Relaxed crystal structures

Cu2InO4 (I41/a), relaxed in r2SCAN+U:
{"group": "I4_1/a", "origin": 2, "cell": {"a": 5.51, "c": 9.529}, "sites": [["Cu", "8c", 0, 0, 0], ["In", "4b", 0, 0.25, 0.625], ["O", "16f", 0.1551, 0.0498, 0.8249]]}

Cu16In7BO32 (C2), relaxed in r2SCAN+U:
{"group": "C2", "cell": {"a": 16.925, "b": 9.644, "c": 7.831, "beta": 116.45}, "sites": [["Cu", "4c", 0.0572, 0, 0.9208], ["Cu", "4c", 0.0601, 0.7507, 0.2075], ["Cu", "4c", 0.0625, 0.4971, 0.4358], ["Cu", "4c", 0.0631, 0.2539, 0.692], ["Cu", "4c", 0.1828, 0.9936, 0.8084], ["Cu", "4c", 0.1882, 0.2436, 0.0648], ["Cu", "4c", 0.1882, 0.4959, 0.3142], ["Cu", "4c", 0.1876, 0.7497, 0.5605], ["In", "2a", 0, 0.3685, 0], ["In", "4c", 0.1257, 0.1172, 0.3817], ["In", "4c", 0.1293, 0.6136, 0.8786], ["In", "4c", 0.2462, 0.8682, 0.2451], ["B", "2b", 0, 0.7659, 0.5], ["O", "4c", 0.0074, 0.5803, 0.1889], ["O", "4c", 0.0125, 0.0884, 0.6879], ["O", "4c", 0.0145, 0.8258, 0.6932], ["O", "4c", 0.0349, 0.3258, 0.3007], ["O", "4c", 0.0827, 0.6769, 0.5634], ["O", "4c", 0.0907, 0.1718, 0.0737], ["O", "4c", 0.1033, 0.9188, 0.1712], ["O", "4c", 0.116, 0.4228, 0.6897], ["O", "4c", 0.1391, 0.4164, 0.0644], ["O", "4c", 0.1524, 0.674, 0.1728], ["O", "4c", 0.1539, 0.9271, 0.566], ["O", "4c", 0.1603, 0.1744, 0.6858], ["O", "4c", 0.2112, 0.8136, 0.9402], ["O", "4c", 0.2142, 0.3152, 0.4502], ["O", "4c", 0.2334, 0.0695, 0.0609], ["O", "4c", 0.2341, 0.5735, 0.5635]]}

Cu16In7VO32 (C2), relaxed in r2SCAN+U:
{"group": "C2", "cell": {"a": 17.003, "b": 9.51, "c": 7.895, "beta": 116.67}, "sites": [["Cu", "4c", 0.0606, 0, 0.4354], ["Cu", "4c", 0.0608, 0.4978, 0.93], ["Cu", "4c", 0.0621, 0.2496, 0.1914], ["Cu", "4c", 0.0634, 0.7486, 0.6859], ["Cu", "4c", 0.1834, 0.4969, 0.8066], ["Cu", "4c", 0.1837, 0.2504, 0.561], ["Cu", "4c", 0.1882, 0.7473, 0.0635], ["Cu", "4c", 0.1877, 0.9992, 0.313], ["In", "2a", 0, 0.8723, 0], ["In", "4c", 0.1249, 0.626, 0.375], ["In", "4c", 0.1256, 0.1222, 0.8747], ["In", "4c", 0.2492, 0.3737, 0.2513], ["V", "2b", 0, 0.359, 0.5], ["O", "4c", 0.0117, 0.0758, 0.1851], ["O", "4c", 0.0139, 0.5739, 0.6811], ["O", "4c", 0.0298, 0.3239, 0.7755], ["O", "4c", 0.0342, 0.8202, 0.304], ["O", "4c", 0.0812, 0.1817, 0.5651], ["O", "4c", 0.0897, 0.6746, 0.0682], ["O", "4c", 0.1089, 0.4222, 0.1813], ["O", "4c", 0.1122, 0.9242, 0.6874], ["O", "4c", 0.1218, 0.422, 0.5525], ["O", "4c", 0.1387, 0.9209, 0.0627], ["O", "4c", 0.1577, 0.1764, 0.1749], ["O", "4c", 0.1617, 0.6768, 0.6787], ["O", "4c", 0.2132, 0.3196, 0.9417], ["O", "4c", 0.2166, 0.8238, 0.4459], ["O", "4c", 0.2362, 0.5733, 0.0604], ["O", "4c", 0.2371, 0.0744, 0.5641]]}

Cu16In7SbO32 (C2), relaxed in r2SCAN+U:
{"group": "C2", "cell": {"a": 17.227, "b": 9.618, "c": 7.822, "beta": 116.68}, "sites": [["Cu", "4c", 0.0593, 0, 0.4326], ["Cu", "4c", 0.0619, 0.2491, 0.1865], ["Cu", "4c", 0.0634, 0.5046, 0.9362], ["Cu", "4c", 0.0644, 0.754, 0.6884], ["Cu", "4c", 0.1825, 0.5037, 0.8089], ["Cu", "4c", 0.184, 0.2558, 0.556], ["Cu", "4c", 0.1904, 0.0034, 0.3139], ["Cu", "4c", 0.1901, 0.7528, 0.0696], ["In", "2a", 0, 0.8813, 0], ["In", "4c", 0.1209, 0.6272, 0.3701], ["In", "4c", 0.1269, 0.1236, 0.8763], ["In", "4c", 0.2493, 0.3765, 0.2515], ["Sb", "2b", 0, 0.3523, 0.5], ["O", "4c", 0.0055, 0.0738, 0.179], ["O", "4c", 0.0157, 0.5838, 0.6885], ["O", "4c", 0.0328, 0.8232, 0.303], ["O", "4c", 0.0338, 0.3305, 0.7818], ["O", "4c", 0.0839, 0.1785, 0.5643], ["O", "4c", 0.0914, 0.6827, 0.0714], ["O", "4c", 0.1147, 0.4259, 0.1857], ["O", "4c", 0.1149, 0.9262, 0.6902], ["O", "4c", 0.1195, 0.4275, 0.5522], ["O", "4c", 0.1427, 0.9253, 0.0732], ["O", "4c", 0.1603, 0.6811, 0.6765], ["O", "4c", 0.1632, 0.1715, 0.1829], ["O", "4c", 0.2134, 0.3249, 0.9404], ["O", "4c", 0.2146, 0.8355, 0.4397], ["O", "4c", 0.237, 0.5802, 0.0645], ["O", "4c", 0.2398, 0.0807, 0.5528]]}

Cu16In7VO32 (C2), relaxed in r2SCAN:
{"group": "C2", "cell": {"a": 17.19, "b": 9.569, "c": 7.76, "beta": 116.65}, "sites": [["Cu", "4c", 0.0594, 0, 0.4341], ["Cu", "4c", 0.0611, 0.2495, 0.1891], ["Cu", "4c", 0.0622, 0.5008, 0.9316], ["Cu", "4c", 0.0642, 0.7512, 0.6873], ["Cu", "4c", 0.1812, 0.4991, 0.8058], ["Cu", "4c", 0.182, 0.2535, 0.5569], ["Cu", "4c", 0.1901, 0.0019, 0.3134], ["Cu", "4c", 0.1897, 0.7498, 0.068], ["In", "2a", 0, 0.8797, 0], ["In", "4c", 0.1215, 0.6246, 0.3696], ["In", "4c", 0.1261, 0.1237, 0.8736], ["In", "4c", 0.249, 0.3745, 0.2513], ["V", "2b", 0, 0.3552, 0.5], ["O", "4c", 0.0064, 0.0741, 0.1813], ["O", "4c", 0.0151, 0.58, 0.6865], ["O", "4c", 0.0313, 0.331, 0.772], ["O", "4c", 0.0332, 0.8227, 0.3046], ["O", "4c", 0.0812, 0.1784, 0.5612], ["O", "4c", 0.0906, 0.6774, 0.0666], ["O", "4c", 0.1126, 0.4244, 0.1818], ["O", "4c", 0.1148, 0.4206, 0.5527], ["O", "4c", 0.1153, 0.9245, 0.6884], ["O", "4c", 0.1414, 0.9228, 0.0719], ["O", "4c", 0.1604, 0.6759, 0.6756], ["O", "4c", 0.1612, 0.1713, 0.1823], ["O", "4c", 0.2127, 0.3229, 0.9386], ["O", "4c", 0.2171, 0.8332, 0.4396], ["O", "4c", 0.2366, 0.577, 0.0601], ["O", "4c", 0.2388, 0.0787, 0.5549]]}

Cu16In7SbO32 (C2), relaxed in r2SCAN:
{"group": "C2", "cell": {"a": 17.234, "b": 9.609, "c": 7.804, "beta": 116.6}, "sites": [["Cu", "4c", 0.0596, 0, 0.433], ["Cu", "4c", 0.0622, 0.2491, 0.1865], ["Cu", "4c", 0.0628, 0.5038, 0.9351], ["Cu", "4c", 0.0642, 0.7531, 0.6881], ["Cu", "4c", 0.183, 0.5027, 0.8098], ["Cu", "4c", 0.1842, 0.2544, 0.5569], ["Cu", "4c", 0.1901, 0.0024, 0.3136], ["Cu", "4c", 0.19, 0.7519, 0.0688], ["In", "2a", 0, 0.8801, 0], ["In", "4c", 0.1218, 0.6276, 0.3707], ["In", "4c", 0.1269, 0.122, 0.8769], ["In", "4c", 0.2492, 0.3758, 0.2509], ["Sb", "2b", 0, 0.3535, 0.5], ["O", "4c", 0.0064, 0.0745, 0.1809], ["O", "4c", 0.0148, 0.5832, 0.6886], ["O", "4c", 0.0329, 0.3304, 0.7827], ["O", "4c", 0.0328, 0.8241, 0.3039], ["O", "4c", 0.0841, 0.1779, 0.5647], ["O", "4c", 0.0916, 0.6801, 0.0701], ["O", "4c", 0.1142, 0.4249, 0.1838], ["O", "4c", 0.1147, 0.9252, 0.6883], ["O", "4c", 0.1205, 0.4261, 0.5541], ["O", "4c", 0.1417, 0.9238, 0.0725], ["O", "4c", 0.1602, 0.6792, 0.6776], ["O", "4c", 0.1622, 0.171, 0.1826], ["O", "4c", 0.2135, 0.325, 0.9402], ["O", "4c", 0.2154, 0.8343, 0.4404], ["O", "4c", 0.2374, 0.5795, 0.0631], ["O", "4c", 0.2394, 0.0802, 0.5532]]}

Cu16In7HfO32 (C2), relaxed in r2SCAN+U:
{"group": "C2", "cell": {"a": 17.348, "b": 9.517, "c": 7.803, "beta": 116.56}, "sites": [["Cu", "4c", 0.0596, 0, 0.4337], ["Cu", "4c", 0.0621, 0.2483, 0.1872], ["Cu", "4c", 0.0632, 0.7506, 0.6849], ["Cu", "4c", 0.0644, 0.4998, 0.9382], ["Cu", "4c", 0.1846, 0.2543, 0.5562], ["Cu", "4c", 0.1867, 0.5042, 0.8134], ["Cu", "4c", 0.1886, 0.0003, 0.3106], ["Cu", "4c", 0.1892, 0.7514, 0.0676], ["In", "2a", 0, 0.8762, 0], ["In", "4c", 0.124, 0.6231, 0.3731], ["In", "4c", 0.1246, 0.1288, 0.8719], ["In", "4c", 0.2492, 0.8763, 0.746], ["Hf", "2b", 0, 0.3748, 0.5], ["O", "4c", 0.0083, 0.0694, 0.1821], ["O", "4c", 0.014, 0.5739, 0.6831], ["O", "4c", 0.0345, 0.8205, 0.3089], ["O", "4c", 0.0364, 0.3247, 0.7951], ["O", "4c", 0.0837, 0.1798, 0.5584], ["O", "4c", 0.0907, 0.6803, 0.0684], ["O", "4c", 0.1119, 0.927, 0.6862], ["O", "4c", 0.1166, 0.4258, 0.1906], ["O", "4c", 0.1289, 0.4291, 0.5587], ["O", "4c", 0.1407, 0.9247, 0.0678], ["O", "4c", 0.1611, 0.6822, 0.68], ["O", "4c", 0.1631, 0.171, 0.1833], ["O", "4c", 0.2125, 0.8296, 0.4358], ["O", "4c", 0.2155, 0.3248, 0.9439], ["O", "4c", 0.2368, 0.0765, 0.5512], ["O", "4c", 0.2391, 0.5791, 0.0693]]}

Cu16CoIn7O32 (P1), relaxed in r2SCAN+U:
{"group": "P1", "cell": {"a": 7.905, "b": 9.515, "c": 9.74, "alpha": 118.94, "beta": 113.01, "gamma": 89.99}, "sites": [["Cu", "1a", 0.5, 0.4999, 0.9999], ["Cu", "1a", 0.2565, 0.756, 0.5058], ["Cu", "1a", 0.1242, 0.8788, 0.2493], ["Cu", "1a", 0.3759, 0.626, 0.7512], ["Cu", "1a", 0.3749, 0.6261, 0.2498], ["Cu", "1a", 0.1293, 0.8739, 0.7494], ["Cu", "1a", 0.2459, 0.249, -0.0034], ["Cu", "1a", -0.0002, 0.5007, 0.5001], ["Cu", "1a", -0.001, 0.9987, 0.9987], ["Cu", "1a", 0.7461, 0.2484, 0.4976], ["Cu", "1a", 0.6229, 0.3729, 0.2461], ["Cu", "1a", 0.8733, 0.1203, 0.7508], ["Cu", "1a", 0.8683, 0.1258, 0.2444], ["Cu", "1a", 0.6234, 0.373, 0.75], ["Cu", "1a", 0.7561, 0.7486, 0.0017], ["Cu", "1a", 0.4997, 0.0006, 0.5011], ["Co", "1a", 0.55, 0.0795, 0.8696], ["In", "1a", 0.3119, 0.3156, 0.3763], ["In", "1a", 0.1854, 0.1855, 0.6236], ["In", "1a", 0.9375, 0.4385, 0.1276], ["In", "1a", 0.0607, 0.5594, 0.8718], ["In", "1a", 0.8126, 0.8137, 0.3752], ["In", "1a", 0.6872, 0.6893, 0.6245], ["In", "1a", 0.4417, 0.938, 0.1229], ["O", "1a", 0.1297, 0.856, 0.0532], ["O", "1a", 0.3871, 0.6028, 0.5576], ["O", "1a", 0.3639, 0.6507, 0.9453], ["O", "1a", 0.1177, 0.9011, 0.4436], ["O", "1a", 0.1249, 0.6556, 0.1487], ["O", "1a", 0.3732, 0.4027, 0.6514], ["O", "1a", 0.1203, 0.0997, 0.3461], ["O", "1a", 0.3797, 0.8475, 0.8478], ["O", "1a", 0.4875, 0.1693, 0.694], ["O", "1a", 0.2398, 0.4202, 0.193], ["O", "1a", 0.0062, 0.3317, 0.3044], ["O", "1a", 0.2599, 0.0803, 0.806], ["O", "1a", 0.7505, 0.6259, 0.1003], ["O", "1a", 0.5066, 0.8819, 0.6065], ["O", "1a", 0.7626, 0.874, 0.907], ["O", "1a", 1.0047, 0.6278, 0.4051], ["O", "1a", 0.6348, 0.3486, 0.052], ["O", "1a", 0.8806, 0.1002, 0.5568], ["O", "1a", 0.8651, 0.1395, 0.944], ["O", "1a", 0.613, 0.3977, 0.4408], ["O", "1a", 0.6173, 0.15, 0.1433], ["O", "1a", 0.8779, 0.9001, 0.6515], ["O", "1a", 0.626, 0.5968, 0.3466], ["O", "1a", 0.8732, 0.343, 0.8516], ["O", "1a", 0.9927, 0.6695, 0.6951], ["O", "1a", 0.7438, 0.92, 0.1938], ["O", "1a", 0.5093, 0.8314, 0.3067], ["O", "1a", 0.7598, 0.5774, 0.8052], ["O", "1a", 0.239, 0.1233, 0.093], ["O", "1a", 0.997, 0.3739, 0.5962], ["O", "1a", 0.2489, 0.3735, 0.8999], ["O", "1a", 0.4947, 0.123, 0.3979]]}

Cu16In7ZrO32 (C2), relaxed in r2SCAN+U:
{"group": "C2", "cell": {"a": 17.356, "b": 9.524, "c": 7.805, "beta": 116.54}, "sites": [["Cu", "4c", 0.0598, 0, 0.4339], ["Cu", "4c", 0.0622, 0.2483, 0.187], ["Cu", "4c", 0.0632, 0.7509, 0.6853], ["Cu", "4c", 0.0645, 0.5, 0.939], ["Cu", "4c", 0.1849, 0.254, 0.5564], ["Cu", "4c", 0.1868, 0.5043, 0.8137], ["Cu", "4c", 0.1886, 0.0001, 0.3107], ["Cu", "4c", 0.1892, 0.7515, 0.0675], ["In", "2a", 0, 0.8763, 0], ["In", "4c", 0.1242, 0.6234, 0.3735], ["In", "4c", 0.1247, 0.1287, 0.8723], ["In", "4c", 0.2491, 0.8763, 0.7459], ["Zr", "2b", 0, 0.375, 0.5], ["O", "4c", 0.0085, 0.0696, 0.1824], ["O", "4c", 0.0138, 0.5746, 0.6842], ["O", "4c", 0.0345, 0.821, 0.3088], ["O", "4c", 0.0368, 0.3246, 0.7975], ["O", "4c", 0.0843, 0.1792, 0.5594], ["O", "4c", 0.0908, 0.6804, 0.0689], ["O", "4c", 0.1119, 0.927, 0.6862], ["O", "4c", 0.1168, 0.4257, 0.191], ["O", "4c", 0.1299, 0.4293, 0.5593], ["O", "4c", 0.1406, 0.9247, 0.0678], ["O", "4c", 0.161, 0.6822, 0.6803], ["O", "4c", 0.1632, 0.1708, 0.1836], ["O", "4c", 0.2124, 0.8294, 0.4359], ["O", "4c", 0.2157, 0.325, 0.9443], ["O", "4c", 0.2369, 0.0763, 0.5511], ["O", "4c", 0.2391, 0.5793, 0.0694]]}

Cu16FeIn7O32 (C2), relaxed in r2SCAN+U:
{"group": "C2", "cell": {"a": 16.964, "b": 9.532, "c": 7.919, "beta": 116.52}, "sites": [["Cu", "4c", 0.0617, 0, 0.4338], ["Cu", "4c", 0.0621, 0.5001, 0.9369], ["Cu", "4c", 0.0618, 0.7513, 0.6897], ["Cu", "4c", 0.0629, 0.2505, 0.1871], ["Cu", "4c", 0.1844, 0.9985, 0.308], ["Cu", "4c", 0.1848, 0.7516, 0.0608], ["Cu", "4c", 0.1876, 0.2494, 0.5632], ["Cu", "4c", 0.188, 0.5019, 0.8124], ["Fe", "2a", 0, 0.8591, 0], ["In", "2b", 0, 0.374, 0.5], ["In", "4c", 0.1239, 0.1256, 0.8746], ["In", "4c", 0.1254, 0.6257, 0.3746], ["In", "4c", 0.2492, 0.8741, 0.7492], ["O", "4c", 0.0123, 0.5778, 0.6869], ["O", "4c", 0.0142, 0.0781, 0.1867], ["O", "4c", 0.0325, 0.8256, 0.2883], ["O", "4c", 0.0346, 0.3232, 0.8033], ["O", "4c", 0.0866, 0.6782, 0.0673], ["O", "4c", 0.0901, 0.1767, 0.5713], ["O", "4c", 0.1104, 0.9237, 0.6849], ["O", "4c", 0.1128, 0.4243, 0.1877], ["O", "4c", 0.1289, 0.92, 0.0576], ["O", "4c", 0.1386, 0.423, 0.5631], ["O", "4c", 0.1581, 0.6781, 0.6758], ["O", "4c", 0.1604, 0.1768, 0.1767], ["O", "4c", 0.2143, 0.8219, 0.444], ["O", "4c", 0.2179, 0.3263, 0.9476], ["O", "4c", 0.236, 0.0759, 0.5603], ["O", "4c", 0.2368, 0.5794, 0.0626]]}

Cu16ScIn7O32 (C2), relaxed in r2SCAN+U:
{"group": "C2", "cell": {"a": 17.032, "b": 9.507, "c": 7.942, "beta": 116.56}, "sites": [["Cu", "4c", 0.0623, 0, 0.1863], ["Cu", "4c", 0.0622, 0.2513, 0.9374], ["Cu", "4c", 0.0625, 0.5007, 0.6882], ["Cu", "4c", 0.0621, 0.7499, 0.4354], ["Cu", "4c", 0.186, 0.5018, 0.0613], ["Cu", "4c", 0.1875, 0.2508, 0.8123], ["Cu", "4c", 0.1869, 0.7504, 0.3114], ["Cu", "4c", 0.1876, 0.0001, 0.5627], ["Sc", "2a", 0, 0.6232, 0], ["In", "2b", 0, 0.124, 0.5], ["In", "4c", 0.1247, 0.3769, 0.3742], ["In", "4c", 0.1252, 0.8764, 0.8751], ["In", "4c", 0.2499, 0.1248, 0.2503], ["O", "4c", 0.0132, 0.327, 0.6871], ["O", "4c", 0.0132, 0.8254, 0.1843], ["O", "4c", 0.0334, 0.5737, 0.2971], ["O", "4c", 0.035, 0.0726, 0.8042], ["O", "4c", 0.088, 0.4306, 0.0695], ["O", "4c", 0.0902, 0.9271, 0.5707], ["O", "4c", 0.1114, 0.1745, 0.1875], ["O", "4c", 0.1115, 0.6739, 0.6864], ["O", "4c", 0.1355, 0.6744, 0.0605], ["O", "4c", 0.1383, 0.1734, 0.5625], ["O", "4c", 0.1591, 0.4278, 0.677], ["O", "4c", 0.16, 0.9283, 0.1784], ["O", "4c", 0.2151, 0.5731, 0.4457], ["O", "4c", 0.2164, 0.074, 0.9472], ["O", "4c", 0.2358, 0.3281, 0.0622], ["O", "4c", 0.2369, 0.8268, 0.5624]]}

Cu16In7RhO32 (C2), relaxed in r2SCAN+U:
{"group": "C2", "cell": {"a": 16.98, "b": 9.592, "c": 7.919, "beta": 116.55}, "sites": [["Cu", "4c", 0.0607, 0, 0.1887], ["Cu", "4c", 0.0609, 0.2513, 0.9318], ["Cu", "4c", 0.0627, 0.7497, 0.4351], ["Cu", "4c", 0.0639, 0.5052, 0.691], ["Cu", "4c", 0.1823, 0.2487, 0.8059], ["Cu", "4c", 0.1875, 0.0062, 0.5586], ["Cu", "4c", 0.1878, 0.4985, 0.0659], ["Cu", "4c", 0.1887, 0.754, 0.314], ["In", "2a", 0, 0.6225, 0], ["In", "4c", 0.1221, 0.3747, 0.3773], ["In", "4c", 0.1279, 0.8713, 0.8805], ["In", "4c", 0.2477, 0.1239, 0.2444], ["Rh", "2b", 0, 0.0739, 0.5], ["O", "4c", 0.0109, 0.8276, 0.1866], ["O", "4c", 0.016, 0.336, 0.6929], ["O", "4c", 0.0323, 0.0725, 0.7808], ["O", "4c", 0.0345, 0.5757, 0.3022], ["O", "4c", 0.0905, 0.4263, 0.0752], ["O", "4c", 0.0907, 0.9283, 0.5692], ["O", "4c", 0.1085, 0.172, 0.1805], ["O", "4c", 0.1142, 0.6777, 0.688], ["O", "4c", 0.1294, 0.1729, 0.5562], ["O", "4c", 0.1392, 0.6715, 0.066], ["O", "4c", 0.1578, 0.9276, 0.1745], ["O", "4c", 0.1604, 0.4289, 0.6798], ["O", "4c", 0.2138, 0.0706, 0.9409], ["O", "4c", 0.2169, 0.5815, 0.4526], ["O", "4c", 0.2345, 0.3246, 0.0593], ["O", "4c", 0.2389, 0.8348, 0.5621]]}
